Relaxed structures from a DFT study of the bcc W(110) / 4 atomic planes of hcp Ti(0001) / hcp Ru(0001) junction

They can include metastable forms and reference structures, such as a clean host or a free molecule. Learned potentials proposed many of the starting structures, and made any amorphous part.

One of the parted halves (Ru60Ti36), relaxed in r2SCAN with the first 24 atoms held:
96
Lattice="5.275 0 0 -2.5977 13.6815 0 0 0 42" pbc="T T F"
Ru 1.181 1.667 33.102
Ru 3.818 1.667 33.102
Ru -0.132 3.947 33.102
Ru 2.506 3.947 33.102
Ru 1.194 6.227 33.102
Ru 3.831 6.227 33.102
Ru -0.118 8.507 33.102
Ru 2.519 8.507 33.102
Ru -1.43 10.788 33.102
Ru 1.207 10.788 33.102
Ru -0.105 13.068 33.102
Ru 2.533 13.068 33.102
Ru -0.139 0.907 35.263
Ru 2.498 0.907 35.263
Ru 1.186 3.188 35.263
Ru 3.824 3.188 35.263
Ru -0.126 5.468 35.263
Ru 2.512 5.468 35.263
Ru -1.438 7.748 35.263
Ru 1.2 7.748 35.263
Ru -0.113 10.028 35.263
Ru 2.525 10.028 35.263
Ru -1.425 12.309 35.263
Ru 1.213 12.309 35.263
Ti 1.621 0.904 17.699
Ti -1.002 5.46 17.695
Ti 1.649 10.02 17.695
Ti 4.268 2.417 17.816
Ti 1.637 3.945 17.784
Ti 1.646 6.982 17.816
Ti -0.98 8.504 17.786
Ti -0.979 11.541 17.813
Ti 1.667 13.066 17.787
Ti 3.31 0.89 19.873
Ti 0.793 2.386 19.873
Ti 3.408 4.01 19.872
Ti 0.684 5.451 19.87
Ti 3.445 6.944 19.871
Ti 0.788 8.572 19.875
Ti 3.336 10.012 19.869
Ti 0.821 11.503 19.87
Ti -1.84 13.13 19.875
Ti 1.635 0.902 22.201
Ti 4.268 2.423 22.166
Ti 1.63 3.94 22.178
Ti -0.989 5.46 22.201
Ti 1.645 6.985 22.165
Ti -0.994 8.496 22.178
Ti 1.662 10.025 22.202
Ti -0.979 11.543 22.165
Ti 1.656 13.056 22.179
Ti 3.347 3.981 24.447
Ti 0.723 8.541 24.447
Ti -1.899 13.101 24.447
Ti 3.455 0.922 24.452
Ti 0.723 2.375 24.45
Ti 0.831 5.483 24.452
Ti 3.373 6.936 24.45
Ti -1.792 10.043 24.452
Ti 0.748 11.496 24.451
Ru -0.139 0.904 26.625
Ru 2.402 0.895 26.587
Ru 3.877 3.115 26.594
Ru 1.218 3.273 26.595
Ru -0.222 5.455 26.587
Ru 2.512 5.464 26.625
Ru 1.253 7.675 26.594
Ru -1.406 7.834 26.594
Ru -0.112 10.025 26.625
Ru 2.429 10.016 26.588
Ru -1.371 12.236 26.594
Ru 1.245 12.394 26.595
Ru 1.177 1.676 28.807
Ru 3.802 1.659 28.805
Ru -0.137 3.945 28.795
Ru 2.511 3.938 28.805
Ru 1.178 6.219 28.805
Ru 3.828 6.237 28.807
Ru -0.113 8.498 28.805
Ru 2.514 8.506 28.795
Ru -1.447 10.78 28.805
Ru 1.204 10.797 28.807
Ru -0.11 13.066 28.795
Ru 2.537 13.059 28.805
Ru -0.143 0.906 30.932
Ru 2.493 0.905 30.945
Ru 1.183 3.187 30.945
Ru 3.82 3.185 30.946
Ru -0.131 5.466 30.945
Ru 2.508 5.466 30.932
Ru -1.441 7.748 30.945
Ru 1.196 7.745 30.946
Ru -0.116 10.027 30.932
Ru 2.52 10.026 30.945
Ru -1.428 12.306 30.946
Ru 1.21 12.308 30.945

One of the parted halves (Ru60Ti36, net moment 10.3 μB), relaxed in r2SCAN with the first 24 atoms held:
96
Lattice="5.275 0 0 -2.5977 13.6815 0 0 0 42" pbc="T T F"
Ru 1.181 1.667 33.102
Ru 3.818 1.667 33.102
Ru -0.132 3.947 33.102
Ru 2.506 3.947 33.102
Ru 1.194 6.227 33.102
Ru 3.831 6.227 33.102
Ru -0.118 8.507 33.102
Ru 2.519 8.507 33.102
Ru -1.43 10.788 33.102
Ru 1.207 10.788 33.102
Ru -0.105 13.068 33.102
Ru 2.533 13.068 33.102
Ru -0.139 0.907 35.263
Ru 2.498 0.907 35.263
Ru 1.186 3.188 35.263
Ru 3.824 3.188 35.263
Ru -0.126 5.468 35.263
Ru 2.512 5.468 35.263
Ru -1.438 7.748 35.263
Ru 1.2 7.748 35.263
Ru -0.113 10.028 35.263
Ru 2.525 10.028 35.263
Ru -1.425 12.309 35.263
Ru 1.213 12.309 35.263
Ti 1.633 0.914 17.662
Ti 1.646 3.962 17.718
Ti -0.994 5.475 17.663
Ti -0.979 8.523 17.717
Ti 1.656 10.034 17.666
Ti 1.671 13.085 17.716
Ti 4.27 2.438 17.832
Ti 1.645 7.001 17.835
Ti -0.981 11.558 17.835
Ti 3.296 0.86 19.88
Ti 0.85 2.41 19.872
Ti 3.379 4.067 19.883
Ti 0.672 5.419 19.88
Ti 3.502 6.971 19.874
Ti 0.751 8.629 19.884
Ti 3.321 9.977 19.881
Ti 0.877 11.535 19.872
Ti -1.872 13.191 19.882
Ti 4.28 2.438 22.134
Ti 1.654 6.999 22.134
Ti -0.969 11.561 22.132
Ti 1.64 0.921 22.209
Ti 1.634 3.946 22.198
Ti -0.985 5.48 22.209
Ti -0.993 8.509 22.199
Ti 1.665 10.04 22.208
Ti 1.659 13.069 22.198
Ti 3.363 3.981 24.445
Ti 0.739 8.541 24.445
Ti -1.886 13.102 24.444
Ti 3.466 0.943 24.453
Ti 0.717 2.382 24.452
Ti 0.842 5.503 24.452
Ti 3.369 6.942 24.452
Ti -1.784 10.065 24.452
Ti 0.744 11.503 24.451
Ru -0.136 0.905 26.626
Ru 2.402 0.896 26.586
Ru 3.877 3.117 26.59
Ru 1.22 3.275 26.599
Ru -0.222 5.457 26.585
Ru 2.514 5.465 26.626
Ru 1.253 7.677 26.59
Ru -1.405 7.836 26.598
Ru -0.11 10.025 26.626
Ru 2.428 10.017 26.585
Ru -1.371 12.237 26.588
Ru 1.246 12.396 26.598
Ru 1.179 1.678 28.806
Ru 3.803 1.66 28.804
Ru -0.136 3.947 28.795
Ru 2.512 3.939 28.807
Ru 1.179 6.221 28.804
Ru 3.83 6.238 28.805
Ru -0.112 8.5 28.807
Ru 2.515 8.507 28.795
Ru -1.445 10.781 28.804
Ru 1.205 10.799 28.805
Ru -0.11 13.068 28.795
Ru 2.538 13.06 28.807
Ru -0.142 0.906 30.933
Ru 2.494 0.906 30.945
Ru 1.183 3.188 30.946
Ru 3.821 3.185 30.945
Ru -0.131 5.466 30.945
Ru 2.508 5.467 30.932
Ru -1.441 7.748 30.946
Ru 1.197 7.746 30.945
Ru -0.116 10.027 30.932
Ru 2.52 10.027 30.944
Ru -1.428 12.306 30.945
Ru 1.21 12.309 30.946

One of the parted halves (Ti36W50), relaxed in r2SCAN with the first 20 atoms held:
86
Lattice="5.275 0 0 -2.5977 13.6815 0 0 0 42" pbc="T T F"
W 3.826 0.684 6.5
W 0.929 2.052 6.5
W 3.307 3.42 6.5
W 0.41 4.789 6.5
W 2.787 6.157 6.5
W -0.11 7.525 6.5
W 2.268 8.893 6.5
W -0.63 10.261 6.5
W 1.748 11.629 6.5
W -1.149 12.997 6.5
W 0 0 8.726
W 2.378 1.368 8.726
W -0.52 2.736 8.726
W 1.858 4.104 8.726
W -1.039 5.473 8.726
W 1.339 6.841 8.726
W -1.559 8.209 8.726
W 0.819 9.577 8.726
W -2.078 10.945 8.726
W 0.3 12.313 8.726
W 3.823 0.692 10.955
W 0.923 2.06 10.957
W 3.298 3.424 10.962
W 0.406 4.789 10.964
W 2.788 6.152 10.961
W -0.103 7.518 10.959
W 2.277 8.887 10.954
W -0.626 10.255 10.951
W 1.747 11.628 10.951
W -1.149 13.003 10.954
W 5.266 -0.001 13.157
W 2.359 1.368 13.175
W 4.741 2.74 13.186
W 1.848 4.106 13.195
W 4.232 5.471 13.196
W 1.348 6.835 13.19
W -1.546 8.2 13.174
W 0.835 9.576 13.162
W -2.07 10.956 13.158
W 0.304 12.317 13.151
W -0.56 10.242 15.318
W 3.761 0.698 15.367
W 0.85 2.063 15.38
W 3.241 3.417 15.411
W 0.384 4.79 15.417
W 2.802 6.157 15.41
W -0.061 7.529 15.398
W 2.342 8.898 15.369
W 1.764 11.645 15.381
W -1.175 13.011 15.394
Ti -1.469 11.33 17.518
Ti 1.945 1.065 17.614
Ti 4.476 2.525 17.639
Ti 1.425 6.896 17.642
Ti 1.22 9.793 17.554
Ti 1.703 4.025 17.7
Ti -1.038 5.47 17.653
Ti -1.344 8.402 17.666
Ti 1.744 13.26 17.753
Ti 0.667 11.392 19.738
Ti -1.586 13.105 19.798
Ti 0.743 2.28 19.909
Ti 3.442 3.927 19.897
Ti 3.202 6.878 19.898
Ti 0.627 8.396 19.876
Ti 3.229 10.089 19.891
Ti 0.631 5.429 19.999
Ti 3.337 1.065 20.082
Ti 1.73 12.864 21.941
Ti -1.131 8.464 22.136
Ti 1.441 10.025 22.146
Ti -0.894 11.675 22.123
Ti 4.291 2.693 22.226
Ti 1.651 3.855 22.167
Ti 1.344 0.934 22.337
Ti 4.073 5.57 22.254
Ti 1.55 7.036 22.269
Ti 3.606 0.849 24.011
Ti 3.276 10.101 24.139
Ti 0.629 5.396 24.251
Ti 0.582 8.592 24.289
Ti 0.748 11.637 24.306
Ti -2.083 12.939 24.346
Ti 0.621 2.581 24.442
Ti 3.304 4.04 24.404
Ti 3.276 7.082 24.383

One of the parted halves (Ti36W50, net moment 10.6 μB), relaxed in r2SCAN with the first 20 atoms held:
86
Lattice="5.275 0 0 -2.5977 13.6815 0 0 0 42" pbc="T T F"
W 3.826 0.684 6.5
W 0.929 2.052 6.5
W 3.307 3.42 6.5
W 0.41 4.789 6.5
W 2.787 6.157 6.5
W -0.11 7.525 6.5
W 2.268 8.893 6.5
W -0.63 10.261 6.5
W 1.748 11.629 6.5
W -1.149 12.997 6.5
W 0 0 8.726
W 2.378 1.368 8.726
W -0.52 2.736 8.726
W 1.858 4.104 8.726
W -1.039 5.473 8.726
W 1.339 6.841 8.726
W -1.559 8.209 8.726
W 0.819 9.577 8.726
W -2.078 10.945 8.726
W 0.3 12.313 8.726
W 3.823 0.691 10.954
W 0.923 2.06 10.957
W 3.298 3.423 10.961
W 0.405 4.789 10.964
W 2.788 6.152 10.961
W -0.103 7.518 10.96
W 2.278 8.886 10.955
W -0.625 10.254 10.951
W 1.748 11.626 10.951
W -1.149 13.002 10.954
W 2.359 1.366 13.174
W 4.741 2.739 13.184
W 1.848 4.106 13.195
W 4.231 5.471 13.196
W 1.348 6.834 13.191
W -1.546 8.198 13.176
W 0.835 9.574 13.163
W -2.069 10.953 13.159
W 0.305 12.316 13.15
W 2.669 13.68 13.155
W -0.559 10.24 15.321
W 3.763 0.695 15.367
W 0.851 2.064 15.375
W 3.239 3.416 15.409
W 0.384 4.788 15.417
W 2.801 6.155 15.411
W -0.062 7.528 15.402
W 2.344 8.895 15.373
W 1.769 11.64 15.376
W -1.17 13.007 15.395
Ti -1.482 11.323 17.526
Ti 1.918 1.052 17.607
Ti 4.46 2.501 17.63
Ti -1.035 5.451 17.646
Ti 1.422 6.893 17.642
Ti 1.21 9.8 17.553
Ti 1.695 4.028 17.715
Ti -1.344 8.392 17.685
Ti 1.689 13.218 17.754
Ti 0.62 11.371 19.774
Ti -1.652 13.088 19.799
Ti 0.707 2.291 19.891
Ti 3.466 3.898 19.906
Ti 3.197 6.813 19.897
Ti 0.664 8.4 19.881
Ti 3.169 10.073 19.899
Ti 0.6 5.458 20.014
Ti 3.346 1.066 20.056
Ti 1.662 12.883 21.981
Ti 1.649 3.821 22.137
Ti -1.116 8.433 22.089
Ti 1.351 0.917 22.232
Ti 1.416 10.031 22.207
Ti -0.971 11.658 22.157
Ti 4.296 2.63 22.293
Ti 4.058 5.527 22.297
Ti 1.574 7.045 22.268
Ti 3.355 0.824 24.102
Ti 3.332 10.04 24.184
Ti 0.691 5.372 24.26
Ti 0.678 11.634 24.344
Ti -2.049 13.062 24.339
Ti 0.742 2.498 24.436
Ti 3.24 4.001 24.447
Ti 3.304 7.113 24.42
Ti 0.55 8.526 24.351

One of the parted halves (Ru60), relaxed in r2SCAN with the first 24 atoms held:
60
Lattice="5.275 0 0 -2.5977 13.6815 0 0 0 42" pbc="T T F"
Ru 1.181 1.667 33.102
Ru 3.818 1.667 33.102
Ru -0.132 3.947 33.102
Ru 2.506 3.947 33.102
Ru 1.194 6.227 33.102
Ru 3.831 6.227 33.102
Ru -0.118 8.507 33.102
Ru 2.519 8.507 33.102
Ru -1.43 10.788 33.102
Ru 1.207 10.788 33.102
Ru -0.105 13.068 33.102
Ru 2.533 13.068 33.102
Ru -0.139 0.907 35.263
Ru 2.498 0.907 35.263
Ru 1.186 3.188 35.263
Ru 3.824 3.188 35.263
Ru -0.126 5.468 35.263
Ru 2.512 5.468 35.263
Ru -1.438 7.748 35.263
Ru 1.2 7.748 35.263
Ru -0.113 10.028 35.263
Ru 2.525 10.028 35.263
Ru -1.425 12.309 35.263
Ru 1.213 12.309 35.263
Ru -0.141 0.905 26.677
Ru 2.497 0.907 26.677
Ru 1.184 3.187 26.677
Ru 3.823 3.186 26.678
Ru -0.128 5.466 26.677
Ru 2.511 5.468 26.677
Ru -1.439 7.747 26.677
Ru 1.198 7.747 26.677
Ru -0.114 10.028 26.676
Ru 2.523 10.027 26.677
Ru -1.426 12.308 26.677
Ru 1.212 12.307 26.677
Ru 1.18 1.666 28.769
Ru 3.817 1.666 28.77
Ru -0.132 3.946 28.77
Ru 2.505 3.947 28.768
Ru 1.193 6.227 28.77
Ru 3.831 6.227 28.77
Ru -0.119 8.507 28.769
Ru 2.519 8.507 28.769
Ru -1.431 10.787 28.77
Ru 1.206 10.787 28.769
Ru -0.106 13.067 28.769
Ru 2.532 13.068 28.769
Ru -0.145 0.904 30.943
Ru 2.493 0.904 30.943
Ru 1.181 3.184 30.943
Ru 3.818 3.184 30.943
Ru -0.132 5.464 30.943
Ru 2.506 5.464 30.943
Ru -1.444 7.745 30.943
Ru 1.194 7.745 30.944
Ru -0.118 10.025 30.943
Ru 2.519 10.025 30.943
Ru -1.431 12.305 30.944
Ru 1.207 12.305 30.944
